Relaxed structures: amorphous SiO2/HfO2 with an oxide layer of 75% Cs and 25% Pa

Each slab has the added oxide between SiO2 below and HfO2 above. Learned potentials melted, quenched and relaxed it. DFT then relaxed only its middle, for up to 12 steps.

A slab (Cs6Hf24O104Pa2Si24), relaxed in r2SCAN:
160
Lattice="10.5 0 0 0 10.5 0 0 0 30" pbc="T T F"
O 9.097 1.572 5.147
O 8.231 4.339 5.236
O 7.171 6.848 5.238
O 8.261 9.441 5.293
O 0.413 10.182 5.537
Si 9.341 0.075 5.799
Si 8.939 3.014 5.939
O 5.529 4.785 5.908
Si 7.1 5.345 5.918
Si 7.196 8.347 5.925
O 5.653 8.899 5.943
O 3.192 10.084 5.888
O 5.599 0.946 6.122
O 2.897 3.779 6.361
O 10.487 3.394 6.45
Si 4.717 10.113 6.508
Si 1.708 10.411 6.52
O 1.726 1.472 6.959
O 7.702 2.66 6.963
Si 1.526 3.075 7.024
Si 4.393 4.19 6.966
Si 6.295 1.896 7.26
O 9.164 0.213 7.416
O 7.541 5.536 7.477
O 7.702 8.119 7.455
O 5.116 2.912 7.662
O 1.435 9.415 7.777
O 4.487 10.1 8.117
O 4.138 5.215 8.199
Si 7.386 6.855 8.421
O 6.744 0.899 8.451
O 1.603 3.578 8.557
Si 8.28 0.438 8.737
O 5.848 6.997 8.92
Si 1.4 9.01 9.326
Si 5.048 5.689 9.45
O 0.212 7.941 9.52
O 8.389 9.516 9.529
O 8.421 6.864 9.627
Si 4.067 9.79 9.622
O 2.939 8.587 9.681
O 8.97 1.47 9.8
O 6.145 4.519 9.775
O 3.35 0.655 10.139
Si 9.188 8.215 10.053
Si 1.477 3.613 10.191
O 1.011 10.108 10.464
O 5.28 9.435 10.621
O 1.163 2.112 10.691
O 2.958 3.894 10.787
O 0.271 4.55 10.812
O 4.255 6.043 10.814
Si 1.989 0.796 11.008
Si 6.672 3.948 11.205
O 7.079 2.376 11.265
Si 8.567 1.714 11.37
O 8.042 4.76 11.55
O 9.176 8.31 11.651
Si 3.874 4.774 11.838
Si 9.59 4.396 12.008
O 8.605 0.351 12.239
O 9.494 2.756 12.202
O 5.374 4.126 12.181
Si 5.414 9.714 12.212
Cs 1.546 7.405 12.508
O 2.35 0.65 12.581
O 5.122 0.773 12.658
O 6.797 9.07 12.706
Si 8.429 9.296 12.714
O 4.106 9.204 13.107
O 3.107 5.112 13.155
O 9.937 5.212 13.325
Si 3.717 0.348 13.485
O 9.049 8.894 14.111
O 7.362 6.434 14.801
Cs 4.624 6.719 14.911
O 3.561 0.802 14.956
Cs 1.502 3.57 15.112
Pa 9.204 6.718 15.185
Cs 7.022 3.406 15.281
O 0.862 6.918 15.455
Cs 0.726 10.246 15.634
Cs 6.604 9.898 15.853
O 8.854 1.395 16.563
O 9.136 5.111 16.655
O 9.139 8.196 16.818
O 3.151 8.276 16.915
O 2.829 5.38 17.235
Hf 1.721 6.946 17.22
O 7.696 3.306 18.445
Pa 8.945 1.454 18.5
O 0.052 6.575 18.525
O 7.755 10.026 18.545
O 10.333 3.259 18.608
Hf 8.964 4.925 18.649
O 10.375 10.127 18.6
O 5.113 10.296 18.605
O 2.56 2.978 18.651
O 5.029 3.126 18.697
O 4.992 6.623 18.679
O 7.86 6.687 18.676
Hf 3.989 8.528 18.724
Hf 8.994 8.414 18.773
Hf 3.795 4.755 18.924
O 2.642 10.087 19.087
Hf 3.72 1.381 19.218
O 2.387 7.453 19.298
Hf 1.121 3.174 20.157
Hf 6.444 3.227 20.178
Hf 6.433 6.653 20.18
Hf 6.452 10.137 20.197
Hf 1.008 10.298 20.241
O 7.495 1.439 20.264
O 2.277 4.925 20.259
Hf 0.98 6.53 20.325
O 7.537 4.914 20.37
O 7.551 8.417 20.444
O 10.255 1.426 20.589
O 2.252 1.477 20.617
O 10.223 4.91 20.631
O 10.445 8.408 20.61
O 4.975 8.484 20.627
O 5.003 1.411 20.725
O 5.002 4.895 20.664
O 0.91 3.175 22.335
O 6.16 3.169 22.34
O 0.909 6.673 22.339
O 6.159 6.674 22.34
O 0.908 10.172 22.334
O 6.16 10.179 22.34
O 3.632 3.173 22.533
O 8.882 3.175 22.532
O 3.633 6.673 22.534
O 8.881 6.674 22.533
O 3.632 10.175 22.53
O 8.881 10.173 22.529
Hf 4.749 1.424 22.826
Hf 9.996 1.424 22.816
Hf 4.746 4.923 22.823
Hf 9.997 4.925 22.821
Hf 4.747 8.425 22.821
Hf 9.997 8.424 22.82
Hf 2.16 3.171 23.922
Hf 7.412 3.172 23.924
Hf 2.161 6.672 23.923
Hf 7.411 6.673 23.923
Hf 2.16 10.172 23.919
Hf 7.412 10.173 23.924
O 0.866 1.424 24.289
O 3.307 1.421 24.348
O 6.117 1.427 24.303
O 8.56 1.422 24.345
O 0.866 4.924 24.296
O 3.308 4.922 24.348
O 6.117 4.925 24.296
O 8.558 4.923 24.347
O 0.866 8.428 24.294
O 3.307 8.423 24.345
O 6.117 8.427 24.294
O 8.558 8.424 24.347

A slab (Cs6Hf24O104Pa2Si24), relaxed in r2SCAN:
160
Lattice="10.5 0 0 0 10.5 0 0 0 31" pbc="T T F"
O 8.393 4.509 5.492
O 8.244 7.063 5.482
O 7.973 9.884 5.567
O 0.347 5.81 5.703
O 7.394 2.097 5.834
O 5.726 4.216 5.967
O 3.001 4.612 5.996
Si 9.213 5.822 6.018
O 9.852 1.128 6.17
Si 8.248 0.815 6.343
Si 7.237 3.66 6.271
Si 8.273 8.459 6.324
O 0.649 3.451 6.414
Si 1.443 4.853 6.507
O 4.195 2.248 6.603
Si 4.308 3.884 6.69
O 9.821 8.393 6.76
Si 0.405 1.994 7.051
O 1.873 1.411 7.301
O 9.158 5.789 7.645
O 1.326 9.439 7.57
Si 3.43 1.327 7.691
O 7.431 8.527 7.739
O 3.8 10.243 7.795
O 7.784 0.582 7.897
O 7.485 3.846 7.884
O 1.698 5.361 8.037
Si 0.031 8.687 8.163
O 4.382 4.26 8.294
O 10.147 2.132 8.446
O 3.086 7.684 8.358
Si 2.68 9.255 8.418
Si 8.338 4.94 8.742
Si 7.905 9.722 8.777
Si 1.965 6.646 8.976
O 0.535 7.417 9.033
O 9.495 9.501 9.107
O 3.798 1.893 9.163
O 7.408 5.996 9.48
Si 4.37 3.334 9.661
O 9.512 4.327 9.697
Si 9.704 2.713 9.887
O 2.128 9.627 9.901
O 5.907 3.313 10.094
O 7.14 9.577 10.201
O 2.526 6.247 10.442
O 8.272 2.386 10.574
O 0.375 2.205 10.879
O 3.506 3.714 11
Si 7.112 6.274 11.024
O 5.615 6.934 11.007
Si 7.01 3.192 11.261
Si 2.295 9.361 11.471
O 8.063 7.482 11.627
O 3.915 9.197 11.568
O 7.316 4.8 11.739
Si 7.512 9.06 11.727
Si 2.539 6.566 12.034
Si 4.927 8.016 12.018
O 1.671 7.968 12.115
O 1.619 0.121 12.2
Si 0.832 1.55 12.286
O 8.372 10.194 12.419
O 6.51 2.326 12.46
Si 3.055 3.713 12.58
O 6.162 8.83 12.661
O 2.196 5.163 12.777
O 3.936 6.991 12.823
O 1.897 2.607 12.9
O 10.091 1.433 13.296
O 4.217 3.5 13.651
Si 8.902 0.361 13.867
Cs 10.002 4.317 14.204
Hf 5.812 2.232 14.35
O 7.797 1.321 14.627
O 9.521 9.719 14.724
O 4.968 0.795 15.351
Cs 1.627 10.419 15.527
Cs 8.31 7.385 15.598
O 6.416 3.342 15.775
Cs 4.402 6.003 15.857
O 5.742 8.423 16.429
O 10.08 2.603 16.731
O 0.768 5.402 16.855
Pa 8.034 2.25 17.051
O 10.452 8.414 17.225
Pa 5.551 10.191 17.215
O 8.213 0.028 17.466
O 8.309 4.307 17.462
Cs 3.356 2.89 17.682
O 3.569 10.391 17.732
Hf 10.214 4.206 18.049
Hf 1.015 6.983 18.134
O 6.311 1.679 18.314
O 2.749 8.013 18.36
Hf 9.577 9.582 18.584
O 0.651 0.462 18.768
O 9.969 5.942 19.152
O 8.782 2.311 19.311
O 2.266 5.661 19.255
O 6.25 9.759 19.275
O 8.389 8.128 19.537
Hf 2.464 9.895 19.46
O 0.758 3.341 19.57
O 0.559 8.315 19.789
O 5.511 6.892 19.942
O 3.586 1.016 19.988
Cs 7.016 4.614 20.062
Hf 3.579 7.069 20.094
Hf 7.155 0.915 20.193
O 9.051 0.122 20.426
Hf 0.092 1.529 20.412
O 3.818 3.843 20.469
Hf 6.712 8.298 20.613
O 3.519 8.884 20.743
Hf 9.793 7.145 20.823
Hf 1.949 4.507 20.938
O 6.123 2.257 21.246
O 1.232 10.463 21.195
Hf 4.032 2.155 21.395
O 1.865 2.52 21.646
O 0.47 5.796 21.628
O 6.653 9.887 21.726
O 2.912 6.308 21.769
O 7.984 7.137 22.047
O 10.473 8.095 22.62
O 10.085 3.826 22.913
O 4.978 4.437 23.011
O 7.609 1.056 23.12
O 10.316 1.16 23.148
O 7.506 4.503 23.13
O 5.045 7.907 23.135
Hf 0.903 9.967 23.085
O 4.995 1.058 23.171
Hf 1.554 6.526 23.337
O 2.224 4.53 23.354
Hf 6.485 2.784 23.506
Hf 6.591 6.317 23.537
Hf 1.153 2.728 23.613
O 2.296 0.871 23.678
Hf 6.392 9.997 23.849
O 2.317 8.475 23.884
Hf 9.167 7.739 24.208
O 7.191 8.266 24.338
Hf 9.078 4.431 24.532
O 10.47 6.163 24.544
O 9.906 9.639 24.647
Hf 8.946 1.117 24.685
Hf 3.772 4.533 24.656
Hf 3.871 1.254 24.817
Hf 4.012 7.88 24.793
O 5.118 2.854 25.047
O 7.839 2.87 25.015
O 8.04 6.105 25.034
O 5.197 6.146 25.056
O 2.742 6.289 25.098
O 10.314 2.787 25.166
O 2.641 2.863 25.219
O 4.573 9.835 25.242
O 7.329 0.174 25.424

A slab (Cs6Hf24O104Pa2Si24), relaxed in r2SCAN:
160
Lattice="10.5 0 0 0 10.5 0 0 0 30" pbc="T T F"
O 4.413 2.258 5.063
O 3.94 5.146 5.113
O 2.058 3.404 5.252
O 4.41 7.723 5.367
O 2.868 0.084 5.524
O 1.858 6.798 5.522
O 5.436 10.142 5.454
Si 3.628 3.621 5.597
O 9.622 7.086 5.571
O 7.02 7.79 5.729
Si 4.308 0.776 5.812
O 0.536 1.276 5.761
Si 3.434 6.524 5.849
O 0.703 9.109 5.941
Si 5.616 8.594 6.018
O 10.113 3.799 6.093
Si 0.883 2.815 6.181
O 7.891 5.193 6.202
Si 0.564 7.515 6.199
Si 8.194 6.815 6.323
Si 1.424 10.497 6.26
O 8.135 2.381 6.914
Si 8.693 3.921 6.866
O 3.928 3.719 7.186
O 4.317 1.161 7.403
O 3.536 6.479 7.459
O 5.439 8.671 7.635
O 1.507 2.741 7.697
O 0.491 7.145 7.795
O 1.609 0.13 7.882
O 6.822 0.281 7.931
O 8.406 7.182 7.903
Si 4.563 2.6 8.14
Si 7.302 1.797 8.198
O 6.127 2.892 8.238
O 8.848 4.271 8.427
Si 1.221 1.483 8.684
Si 9.74 7.282 8.842
Si 6.03 9.64 8.785
O 10.133 1.563 8.871
Si 3.653 6.547 9.043
O 5.235 6.56 9.512
O 9.84 8.751 9.518
O 7.818 1.721 9.745
O 4.089 2.655 9.656
O 3.044 5.206 9.737
O 2.78 7.762 9.716
O 4.816 10.163 9.749
O 7.06 8.931 9.81
Si 8.818 4.691 9.975
O 9.686 6.097 9.989
O 1.859 1.582 10.17
Si 9.344 1.801 10.254
O 7.302 5.009 10.479
O 9.472 3.379 10.778
Si 6.029 5.976 10.823
Si 3.17 2.227 10.893
Si 9.975 9.344 11.027
O 9.832 0.504 11.141
Si 3.27 5.102 11.345
Si 2.37 7.973 11.303
Si 7.103 8.713 11.434
Si 4.568 10.13 11.367
O 0.908 8.705 11.517
O 4.876 5.189 11.674
O 6.592 7.203 11.715
O 3.941 1.093 11.77
O 2.808 3.578 11.755
O 3.52 8.989 11.841
O 8.665 8.852 11.862
O 2.503 6.442 11.954
O 6.024 9.794 12.046
Cs 10.055 6.385 14.277
Cs 10.111 0.144 14.505
O 1.385 8.419 14.939
O 8.249 8.45 14.966
Cs 4.848 7.376 15.46
Cs 4.853 0.568 15.559
Cs 7.201 3.446 16.635
Cs 2.517 3.428 16.657
O 10.093 6.971 17.027
Pa 1.452 8.4 16.979
Pa 8.23 8.415 16.994
O 10.097 9.751 17.007
O 2.787 6.594 17.07
O 6.9 6.585 17.072
O 2.859 10.124 17.064
O 6.828 10.148 17.072
O 4.84 1.87 18.625
O 4.838 4.664 18.595
O 1.302 4.708 18.742
O 8.391 4.705 18.738
O 1.309 1.866 18.773
O 8.38 1.866 18.772
O 4.845 7.172 18.942
O 8.367 7.25 19.004
O 1.321 7.251 19.003
O 1.294 9.831 18.977
O 8.399 9.831 18.98
O 4.847 9.878 18.951
Hf 3.101 0.431 19.087
Hf 6.59 0.434 19.093
Hf 3.133 5.933 19.066
Hf 6.553 5.931 19.063
Hf 10.096 5.871 19.139
Hf 10.098 0.517 19.208
Hf 4.842 3.175 20.239
Hf 1.355 3.219 20.324
Hf 8.336 3.22 20.322
O 3.117 4.312 20.441
O 6.572 4.31 20.433
Hf 4.847 8.476 20.462
O 10.095 4.322 20.557
Hf 1.34 8.504 20.554
Hf 8.354 8.503 20.555
O 3.089 9.591 20.667
O 6.604 9.591 20.669
O 3.117 1.791 20.75
O 6.574 1.79 20.751
O 10.096 1.793 20.812
O 10.098 9.632 20.764
O 3.087 7.043 20.855
O 6.604 7.043 20.857
O 10.095 7.032 20.877
O 1.343 2.923 22.528
O 4.845 2.921 22.526
O 8.345 2.921 22.526
O 1.344 8.174 22.536
O 4.843 8.172 22.531
O 8.349 8.17 22.534
O 1.347 0.396 22.725
O 4.847 0.395 22.723
O 8.35 0.394 22.726
O 1.346 5.648 22.728
O 4.845 5.647 22.727
O 8.348 5.645 22.726
Hf 3.097 1.51 23.011
Hf 6.599 1.508 23.01
Hf 10.098 1.51 23.013
Hf 3.096 6.762 23.019
Hf 6.597 6.759 23.017
Hf 10.097 6.762 23.02
Hf 1.345 4.174 24.114
Hf 4.846 4.172 24.112
Hf 8.347 4.172 24.112
Hf 1.346 9.426 24.118
Hf 4.847 9.425 24.115
Hf 8.348 9.424 24.117
O 3.096 0.072 24.538
O 6.598 0.072 24.538
O 10.099 0.071 24.541
O 3.098 2.879 24.482
O 6.596 2.88 24.48
O 10.094 2.878 24.485
O 3.095 5.32 24.542
O 6.596 5.32 24.54
O 10.096 5.319 24.542
O 3.102 8.13 24.491
O 6.594 8.131 24.485
O 10.094 8.129 24.494

A slab (Cs6Hf24O104Pa2Si24), relaxed in r2SCAN:
160
Lattice="10.5 0 0 0 10.5 0 0 0 30" pbc="T T F"
O 0.461 9.756 5.011
O 0.655 1.933 5.117
O 9.621 7.134 5.206
O 3.019 0.403 5.444
O 9.746 4.379 5.511
Si 1.363 0.512 5.621
Si 9.87 8.713 5.705
O 8.379 9.39 5.695
Si 10.28 2.947 6.101
O 5.738 10.232 6.124
Si 9.252 5.818 6.154
Si 4.124 10.233 6.501
O 8.962 2.128 6.639
O 7.651 5.815 6.56
O 4.944 6.432 6.638
O 3.642 8.702 6.562
Si 7.14 9.61 6.752
O 2.16 6.698 7.101
O 1.25 0.537 7.237
O 0.056 8.493 7.158
Si 3.674 7.267 7.273
O 0.745 3.134 7.417
Si 6.43 6.566 7.352
O 6.796 8.162 7.415
O 10.139 5.967 7.511
Si 0.728 7.141 7.753
O 7.773 0.113 7.865
O 4.055 0.388 7.995
Si 8.644 1.46 8.091
Si 0.999 1.764 8.274
O 4.714 3.224 8.707
O 10.073 1.288 8.927
O 6.143 5.999 8.874
O 3.961 7.389 8.868
Si 3.939 1.757 9.014
O 7.778 2.417 9.025
O 2.314 2.003 9.158
O 0.68 7.31 9.346
Si 5.436 4.539 9.538
O 4.274 5.29 10.388
O 8.859 6.212 10.351
Si 4.117 6.925 10.403
O 4.319 1.346 10.521
Si 10.374 6.433 10.514
Si 7.597 2.659 10.649
O 6.46 3.869 10.579
Cs 8.029 8.939 10.562
O 1.04 5.27 10.939
O 2.763 7.323 11.14
O 6.825 1.256 11.164
O 5.27 7.639 11.295
O 8.814 2.942 11.572
Si 5.334 1.037 11.758
Si 1.71 6.41 11.93
O 0.308 7.274 11.955
Cs 1.326 2.541 12.117
O 5.006 10.048 12.241
Si 5.234 8.497 12.749
Cs 7.466 5.48 12.927
O 5.188 2.075 13.001
O 2.45 5.868 13.245
O 6.604 8.324 13.487
O 3.902 8.064 13.631
O 0.804 0.466 14.148
Cs 8.664 1.685 14.296
Si 3.034 6.918 14.397
Cs 9.529 8.579 14.414
O 3.287 1.292 14.549
Si 4.582 2.218 14.515
O 4.07 3.745 14.689
Si 1.975 0.545 15.188
O 1.729 7.213 15.258
O 4.074 6.172 15.413
O 5.705 1.965 15.666
O 7.598 4.169 15.705
O 2.592 9.725 15.909
Si 3.765 4.678 15.992
O 9.468 6.166 16.367
O 2.24 4.529 16.512
O 1.482 1.328 16.608
O 9.91 3.596 16.614
Cs 5.536 8.919 16.561
Si 8.784 4.75 16.709
Hf 6.419 3.273 17.04
O 0.329 8.568 16.99
O 8.261 10.391 16.96
O 4.811 4.346 17.176
Pa 0.917 6.704 17.271
Hf 1.129 3.073 17.605
Hf 1.832 9.799 17.748
O 7.768 4.878 18.051
O 2.536 7.947 18.442
O 7.161 2.203 18.541
O 3.323 0.256 18.615
O 0.572 4.925 18.591
Pa 8.653 0.28 18.775
O 10.276 2.063 18.801
O 2.624 2.908 19.05
O 0.209 10.031 19.122
O 10.304 7.259 19.248
O 6.802 7.426 19.184
O 6.683 0.108 19.851
O 3.334 5.624 19.875
Hf 7.165 5.584 19.92
O 5.865 4.042 20.227
O 8.979 4.154 20.419
Hf 10.414 5.581 20.409
Hf 3.272 0.339 20.511
Hf 6.66 2.187 20.517
Hf 3.32 7.556 20.467
Hf 3.226 3.879 20.595
Hf 0.079 8.655 20.645
O 4.594 9.238 20.579
O 8.652 9.27 20.563
Hf 10.392 2.592 20.694
Hf 6.583 8.664 20.693
O 2.028 9.273 20.784
O 4.805 1.643 21.119
O 8.607 1.56 21.07
O 1.247 4.149 21.057
O 8.54 6.543 21.148
O 1.565 1.432 21.179
O 1.386 6.885 21.2
O 5.264 6.851 21.171
O 3.289 2.806 22.78
O 6.791 2.807 22.78
O 10.292 2.804 22.783
O 3.292 8.056 22.778
O 6.795 8.057 22.777
O 10.295 8.057 22.776
O 3.291 0.279 22.973
O 6.794 0.281 22.974
O 10.291 0.278 22.976
O 3.292 5.529 22.976
O 6.79 5.529 22.975
O 10.289 5.529 22.977
Hf 1.541 1.393 23.264
Hf 5.042 1.393 23.262
Hf 8.543 1.394 23.266
Hf 1.541 6.643 23.26
Hf 5.041 6.644 23.262
Hf 8.539 6.643 23.263
Hf 3.291 4.056 24.365
Hf 6.789 4.056 24.365
Hf 10.29 4.057 24.366
Hf 3.291 9.307 24.362
Hf 6.792 9.307 24.362
Hf 10.291 9.304 24.364
O 1.541 2.761 24.737
O 5.041 2.76 24.735
O 8.543 2.762 24.737
O 1.541 8.011 24.732
O 5.044 8.012 24.733
O 8.542 8.012 24.734
O 1.541 5.202 24.788
O 5.041 5.203 24.789
O 8.537 5.202 24.791
O 1.542 10.452 24.79
O 5.041 10.453 24.787
O 8.541 10.453 24.792

A slab (Cs6Hf24O104Pa2Si24), relaxed in r2SCAN:
160
Lattice="10.5 0 0 0 10.5 0 0 0 30" pbc="T T F"
O 3.448 8.718 5.072
O 0.634 7.739 5.227
O 6.03 9.548 5.202
O 8.596 8.468 5.561
O 4.009 0.845 5.669
O 7.993 0.663 5.834
Si 2.166 7.961 5.798
Si 4.506 9.771 5.784
O 9.42 3.087 5.952
O 9.349 5.873 6.044
O 2.666 6.396 6.024
Si 7.485 9.611 5.975
O 3.148 3.468 6.136
Si 9.773 7.464 6.117
O 10.472 0.589 6.218
Si 9.185 1.55 6.512
Si 3.411 1.947 6.731
Si 2.521 4.906 6.732
Si 9.834 4.478 6.758
O 0.948 4.583 6.906
O 1.863 9.152 6.913
Si 1.078 0.036 7.274
O 2.069 1.305 7.389
O 4.611 9.432 7.381
O 7.209 9.273 7.538
O 10.144 7.732 7.694
O 4.399 2.02 8.029
O 8.902 1.745 8.112
O 3.348 5.159 8.09
O 9.188 4.302 8.246
Si 5.838 8.989 8.336
O 0.243 10.16 8.614
O 5.655 7.423 8.724
Si 10.406 8.615 9.028
Si 9.172 2.954 9.151
Si 4.044 1.971 9.669
Si 3.226 4.962 9.678
O 5.906 9.847 9.693
O 0.134 3.082 9.877
O 9.009 8.519 9.857
O 2.738 1.005 10.005
O 3.526 3.461 10.08
O 1.055 8.111 10.057
O 1.724 5.262 10.178
Si 5.676 6.724 10.174
O 8.069 2.886 10.33
O 6.998 5.806 10.294
O 4.307 5.911 10.435
O 9.669 5.439 10.636
O 5.171 1.655 10.747
Si 0.452 4.454 10.721
Si 6.148 9.465 11.235
Si 8.242 5.734 11.331
O 5.753 7.874 11.324
Si 8.881 8.597 11.465
Si 2.325 0.758 11.559
Si 1.249 8.383 11.685
O 7.692 9.648 11.745
Si 7.862 2.954 11.945
O 2.281 9.658 11.854
O 0.904 1.332 12.111
O 8.421 7.156 12.08
O 10.261 9.015 12.164
O 0.645 3.969 12.261
O 7.912 4.549 12.382
O 5.319 10.229 12.351
O 3.386 1.544 12.489
O 6.554 2.318 12.536
Si 5.103 1.385 12.581
O 1.657 7.175 12.587
O 9.114 2.287 12.75
Si 0.207 2.531 12.943
Cs 3.323 4.331 13.709
Cs 4.126 7.917 13.769
O 5.072 1.452 14.225
O 0.615 2.665 14.489
Cs 10.014 6.757 14.805
Cs 7.265 10.087 14.902
O 6.904 6.976 15.085
Cs 2.667 0.422 15.255
Cs 6.88 3.4 15.339
O 1.975 4.508 16.358
O 4.725 5.126 16.361
Hf 0.387 3.276 16.47
O 9.668 1.514 16.614
O 9.462 4.573 16.564
O 4.698 8.22 16.64
Hf 5.966 6.663 16.66
Hf 3.322 4.698 17.813
O 2.22 2.67 18.099
O 2.325 6.662 18.134
O 7.508 6.634 18.157
O 7.624 3.129 18.31
O 7.633 9.875 18.302
O 2.393 10.2 18.358
Pa 8.887 1.265 18.491
O 4.737 3.091 18.493
O 10.255 3.189 18.521
O 10.089 6.614 18.522
Pa 3.659 8.337 18.5
O 10.177 9.858 18.5
O 4.942 10.272 18.504
Hf 8.955 4.846 18.622
O 4.853 6.431 18.598
Hf 3.653 1.355 18.919
Hf 8.888 8.272 18.918
O 2.268 4.75 19.764
Hf 6.233 3.168 19.936
Hf 1.113 6.496 19.895
Hf 1.16 3.07 20
Hf 6.257 6.471 20.046
Hf 6.324 10.045 19.979
Hf 1.072 10.06 19.987
O 7.458 1.29 20.094
O 7.543 4.876 20.096
O 2.202 8.29 20.136
O 10.254 1.292 20.347
O 7.484 8.256 20.298
O 2.282 1.335 20.37
O 10.266 4.828 20.404
O 4.976 8.356 20.379
O 4.996 1.366 20.48
O 5.09 4.791 20.547
O 10.217 8.305 20.479
O 0.906 3.074 22.112
O 6.156 3.064 22.113
O 0.909 6.562 22.107
O 6.158 6.566 22.11
O 0.908 10.065 22.111
O 6.159 10.06 22.112
O 3.631 3.063 22.306
O 8.879 3.068 22.303
O 3.633 6.563 22.303
O 8.882 6.566 22.3
O 3.633 10.062 22.303
O 8.884 10.069 22.305
Hf 4.748 1.313 22.596
Hf 9.997 1.319 22.596
Hf 4.748 4.815 22.595
Hf 10 4.817 22.593
Hf 4.751 8.313 22.596
Hf 10 8.315 22.591
Hf 2.163 3.065 23.694
Hf 7.413 3.065 23.696
Hf 2.164 6.563 23.691
Hf 7.416 6.564 23.693
Hf 2.164 10.062 23.693
Hf 7.414 10.063 23.695
O 0.87 1.321 24.065
O 3.31 1.311 24.119
O 6.12 1.314 24.066
O 8.561 1.316 24.121
O 0.871 4.821 24.069
O 3.313 4.813 24.119
O 6.123 4.817 24.066
O 8.564 4.816 24.119
O 0.872 8.314 24.063
O 3.313 8.313 24.119
O 6.123 8.315 24.069
O 8.564 8.314 24.116

A slab (Cs6Hf24O104Pa2Si24), relaxed in r2SCAN:
160
Lattice="10.5 0 0 0 10.5 0 0 0 30" pbc="T T F"
O 0.962 0.732 5.224
O 6.463 9.793 5.17
O 8.982 10.395 5.231
O 8.366 7.775 5.408
O 3.79 0.089 5.452
O 9.45 2.54 5.472
O 7.145 3.904 5.551
Si 7.912 9.303 5.749
Si 9.97 1.032 5.831
O 9.337 5.275 5.781
O 4.889 5.607 5.854
O 4.597 8.189 5.898
Si 5.062 9.721 6.008
Si 2.286 0.317 6.088
O 4.737 3.018 6.094
Si 8.681 3.822 6.119
Si 5.747 4.28 6.286
Si 9.066 6.73 6.463
Si 4.341 6.861 6.759
O 0.046 7.358 6.793
O 1.889 9.407 6.799
O 2.49 1.681 6.961
O 2.732 6.909 7.104
Si 3.699 2.698 7.284
O 9.979 0.842 7.447
Si 1.471 7.931 7.357
O 7.829 9.237 7.383
O 5.452 10.163 7.547
O 8.748 3.639 7.739
O 8.011 6.479 7.723
O 3.157 4.156 7.824
O 6.177 4.528 7.837
O 5.326 6.929 8.069
Si 6.609 5.971 8.443
Si 6.807 9.943 8.437
O 4.516 2.015 8.503
O 0.675 4.201 8.463
O 7.693 0.75 8.872
Si 9.319 0.74 8.915
O 1.211 8.111 8.928
Si 9.755 3.621 8.976
Si 2.167 4.181 9.105
O 9.773 9.86 9.646
O 9.802 2.125 9.651
O 6.16 9.389 9.833
O 2.551 2.809 9.96
O 9.25 4.695 10.034
O 6.91 6.15 9.992
Si 4.07 2.122 10.076
O 2.321 5.478 10.051
Si 0.232 8.608 10.092
O 4.194 0.621 10.612
O 9.874 7.301 10.618
O 3.732 8.637 10.918
Si 4.949 9.701 10.922
O 4.847 3.001 11.215
Si 9.665 5.766 11.155
O 1.128 9.204 11.271
Si 6.902 6.211 11.605
Si 2.068 5.617 11.675
O 0.489 5.205 11.914
O 5.638 5.332 11.993
O 8.376 5.69 12.137
Si 2.518 8.678 12.053
O 2.206 7.082 12.25
O 3.061 4.536 12.318
O 6.849 7.658 12.253
Si 4.641 4.131 12.398
O 5.531 9.731 12.427
Cs 1.291 1.691 12.658
O 2.616 9.595 13.31
Si 5.941 8.432 13.414
Cs 9.577 8.851 13.684
O 4.964 3.89 13.949
O 4.776 7.447 13.913
O 6.864 9.045 14.564
Cs 4.778 0.761 14.865
O 1.145 2.888 15.15
O 2.741 5.558 15.117
Hf 4.753 5.674 15.091
Cs 9.068 4.896 15.184
O 6.583 6.324 15.671
Cs 2.061 8.478 16.196
O 9.051 8.159 16.328
Pa 2.259 3.878 16.455
O 3.47 2.103 16.833
Pa 7.086 8.136 16.769
O 4.441 4.952 16.914
O 5.194 9.009 17.042
Cs 9.461 1.65 17.237
O 0.401 4.424 17.473
O 7.936 9.702 18.325
O 0.394 10.127 18.402
O 8.299 3.943 18.465
O 8.36 6.934 18.591
O 0.448 7.046 18.568
O 5.745 7.005 18.57
O 3.069 10.389 18.641
Hf 4.096 1.785 18.723
O 2.888 3.722 18.683
O 3.23 7.061 18.693
Hf 9.72 5.344 18.861
Hf 9.744 8.647 18.929
O 5.485 3.254 19.041
Hf 4.485 5.286 18.984
Hf 4.463 8.815 19.005
O 5.539 0.426 19.118
O 0.667 1.828 19.99
Hf 7.205 3.609 20.074
Hf 7.161 10.379 20.117
Hf 1.612 10.482 20.052
Hf 1.825 7.013 20.169
Hf 7.052 6.979 20.194
Hf 1.721 3.434 20.3
O 0.63 5.138 20.284
O 5.946 5.29 20.402
O 5.91 8.722 20.416
O 7.963 1.731 20.488
O 0.605 8.713 20.492
O 3.19 1.808 20.585
O 8.474 5.296 20.645
O 3.131 8.736 20.64
O 8.473 8.733 20.629
O 3.194 5.31 20.651
O 1.996 0.005 22.298
O 7.249 0.011 22.284
O 1.997 3.495 22.305
O 7.249 3.507 22.284
O 1.999 6.993 22.298
O 7.251 7.005 22.282
O 4.52 0.007 22.482
O 9.774 0.007 22.494
O 4.522 3.505 22.487
O 9.775 3.505 22.497
O 4.523 7.003 22.478
O 9.777 7.008 22.489
Hf 3.402 1.755 22.784
Hf 8.659 1.757 22.776
Hf 3.404 5.253 22.783
Hf 8.66 5.257 22.772
Hf 3.406 8.753 22.775
Hf 8.661 8.757 22.773
Hf 0.742 0.003 23.885
Hf 5.99 0.008 23.867
Hf 0.74 3.502 23.889
Hf 5.993 3.507 23.869
Hf 0.742 7.002 23.883
Hf 5.993 7.006 23.864
O 7.28 1.761 24.241
O 7.281 5.261 24.236
O 2.033 8.748 24.246
O 7.28 8.758 24.234
O 2.033 1.747 24.262
O 4.841 1.757 24.303
O 10.09 1.754 24.313
O 2.032 5.252 24.257
O 4.842 5.26 24.303
O 10.089 5.257 24.309
O 4.842 8.757 24.297
O 10.091 8.755 24.31
